Relaxed surfaces of HgCd2Te2Se (I-4m2)

Miller indices refer to the conventional cell with roughly a = 4.5 Å, c = 19.1 Å. A slab's termination, or an adsorbate's site, needn't be the most stable one. Unless it was free, the lattice is the bulk crystal's, which may come from another functional.

A (001) slab (8 Cd, 4 Hg, 4 Se and 8 Te atoms), relaxed in r2SCAN+rVV10:
24
Lattice="6.3995 0 0 0 6.3995 0 0 0 33.413" pbc="T T F"
Hg 0 0 8.67
Te 1.858 1.858 8.794
Te 4.541 4.541 8.794
Cd 3.2 0 10.505
Cd 0 3.2 10.505
Se 4.831 1.568 11.953
Se 1.568 4.831 11.953
Cd 3.2 3.2 13.312
Cd 0 0 13.445
Te 1.625 1.625 15.035
Te 4.774 4.774 15.035
Hg 3.2 0 16.706
Hg 0 3.2 16.706
Te 4.825 1.575 18.378
Te 1.575 4.825 18.378
Cd 3.2 3.2 19.968
Cd 0 0 20.101
Se 1.632 1.632 21.46
Se 4.768 4.768 21.46
Cd 3.2 0 22.908
Cd 0 3.2 22.908
Te 5.058 1.341 24.619
Te 1.341 5.058 24.619
Hg 3.2 3.2 24.743

A (001) slab (4 Cd, 2 Hg, 2 Se and 4 Te atoms), relaxed in r2SCAN+rVV10 with the first 6 atoms held:
12
Lattice="4.5251 0 0 0 4.5251 0 0 0 31.7405" pbc="T T F"
Cd 0 0 11.704
Te 0 2.263 13.362
Hg 2.263 2.263 15.034
Te 2.263 0 16.706
Cd 0 0 18.364
Se 0 2.263 19.792
Te 0 2.263 7.188
Cd 2.263 2.263 8.83
Se 2.263 0 10.326
Cd 2.263 2.263 21.202
Te 2.263 0 22.904
Hg 0 0 24.662

A (116) slab (10 Cd, 5 Hg, 5 Se and 10 Te atoms), relaxed in r2SCAN+rVV10:
30
Lattice="6.3995 0 0 0 13.517 0 0 0 23.6158" pbc="T T F"
Te 4.753 6.668 6.881
Te 4.755 11.341 7.094
Se 4.776 2.084 7.302
Cd 5.915 4.342 7.835
Hg 6.005 8.973 7.775
Cd 6.159 0.015 8.026
Hg 3.423 6.711 9.334
Cd 3.283 2.063 9.472
Te 1.728 4.416 9.493
Te 1.745 8.998 9.544
Cd 3.405 11.295 9.551
Se 1.743 13.409 9.69
Te 4.87 2.122 11.831
Hg 0.129 4.428 11.808
Te 4.87 6.733 11.785
Cd 0.101 9.038 11.81
Se 4.891 11.186 11.808
Cd 0.101 13.334 11.806
Se 1.743 8.963 13.926
Te 1.728 4.439 14.123
Cd 3.283 6.792 14.144
Cd 3.405 11.078 14.064
Te 1.745 13.374 14.071
Hg 3.423 2.144 14.282
Cd 6.159 8.841 15.59
Cd 5.915 4.514 15.781
Hg 6.005 13.399 15.841
Se 4.776 6.771 16.314
Te 4.755 11.032 16.522
Te 4.753 2.187 16.734
